Relaxed structures from a DFT study of the ligand transfer O* + CF4 → O-CF3* + F*, which hands F to a top Zn atom (originally bonded to 3 O) on bare wurtzite ZnO(10-10)

They can include metastable forms and reference structures, such as a clean host or a free molecule. Learned potentials proposed many of the starting structures, and made any amorphous part.

A slab (CF4O64Zn64), relaxed in r2SCAN+rVV10 with the first 64 atoms held:
133
Lattice="12.232 0 0 -5.4269 10.9622 0 0 0 27.5" pbc="T T F"
O 2.527 0.332 6
O 8.643 0.332 6
O 4.228 3.072 6
O 10.344 3.072 6
O -0.187 5.813 6
O 5.929 5.813 6
O 1.514 8.554 6
O 7.63 8.554 6
Zn 0.992 1.289 6.344
Zn 7.108 1.289 6.344
Zn 2.693 4.03 6.344
Zn 8.809 4.03 6.344
Zn -1.722 6.77 6.344
Zn 4.394 6.77 6.344
Zn -0.02 9.511 6.344
Zn 6.096 9.511 6.344
Zn 3.892 1.382 6.815
Zn 10.008 1.382 6.815
Zn -0.522 4.123 6.815
Zn 5.593 4.123 6.815
Zn 1.179 6.863 6.815
Zn 7.295 6.863 6.815
Zn -3.236 9.604 6.815
Zn 2.88 9.604 6.815
O 5.562 0.35 6.964
O 11.678 0.35 6.964
O 1.147 3.091 6.964
O 7.263 3.091 6.964
O 2.848 5.832 6.964
O 8.964 5.832 6.964
O -1.566 8.572 6.964
O 4.55 8.572 6.964
O 3.349 1.715 8.765
O 9.465 1.715 8.765
O -1.066 4.455 8.765
O 5.05 4.455 8.765
O 0.635 7.196 8.765
O 6.751 7.196 8.765
O -3.779 9.936 8.765
O 2.336 9.936 8.765
Zn 6.102 0.01 8.878
Zn 12.218 0.01 8.878
Zn 1.687 2.75 8.878
Zn 7.803 2.75 8.878
Zn 3.389 5.491 8.878
Zn 9.505 5.491 8.878
Zn -1.026 8.231 8.878
Zn 5.09 8.231 8.878
Zn 3.021 0.02 9.675
Zn 9.136 0.02 9.675
Zn 4.722 2.76 9.675
Zn 10.838 2.76 9.675
Zn 0.307 5.501 9.675
Zn 6.423 5.501 9.675
Zn 2.008 8.242 9.675
Zn 8.124 8.242 9.675
O 0.285 1.722 9.758
O 6.401 1.722 9.758
O 1.986 4.463 9.758
O 8.102 4.463 9.758
O -2.428 7.203 9.758
O 3.688 7.203 9.758
O -0.727 9.944 9.758
O 5.389 9.944 9.758
O 5.873 5.821 11.534
O 7.613 8.587 11.535
O 2.505 0.308 11.594
O 8.594 0.376 11.552
Zn 0.837 1.366 11.637
Zn 6.913 1.407 11.636
O 4.222 3.097 11.596
O 10.324 3.075 11.559
Zn 2.526 4.122 11.636
Zn 8.653 4.102 11.606
O -0.216 5.818 11.57
Zn -1.876 6.891 11.628
Zn 4.216 6.885 11.641
O 1.457 8.571 11.555
Zn 5.932 9.602 11.636
Zn -0.219 9.627 11.652
Zn 10.044 1.349 12.423
Zn 7.311 6.85 12.372
Zn 2.842 9.625 12.43
Zn 3.885 1.375 12.467
O 1.153 3.071 12.546
Zn -0.508 4.098 12.45
Zn 5.578 4.182 12.524
O 2.849 5.819 12.55
O 8.973 5.794 12.508
Zn 1.18 6.863 12.453
O 4.505 8.603 12.507
O 11.698 0.328 12.561
O 5.565 0.358 12.57
O 7.247 3.128 12.552
O -1.572 8.566 12.564
Zn -3.271 9.562 12.554
O 6.739 7.215 14.155
O 9.441 1.729 14.3
O 3.349 1.704 14.392
Zn 7.743 2.664 14.378
O -1.099 4.447 14.363
Zn -2.659 5.626 14.357
O 0.637 7.207 14.369
Zn 5.115 8.272 14.421
O 2.316 9.935 14.355
Zn 6.078 0.018 14.529
Zn 1.663 2.733 14.499
O 5.143 4.495 14.487
Zn 3.383 5.471 14.483
Zn -1.054 8.261 14.527
O -3.814 9.839 14.473
Zn 6.799 10.952 14.525
Zn -1.266 2.647 15.043
Zn 4.863 2.673 15.034
Zn 0.462 5.398 14.97
Zn 2.221 8.118 14.963
Zn -2.294 10.848 15.016
Zn 3.859 10.891 14.959
O 0.291 1.702 15.317
O 6.428 1.728 15.341
O 2.006 4.437 15.289
O -2.428 7.214 15.294
O 3.778 7.168 15.263
Zn 8.103 8.039 15.318
O -0.713 9.949 15.341
O 5.386 9.938 15.306
O 8.165 4.446 15.439
Zn 6.297 5.754 15.356
C 8.506 4.206 16.696
F 7.042 6.899 16.686
F 9.319 3.07 16.784
F 9.217 5.175 17.262
F 7.446 3.947 17.472
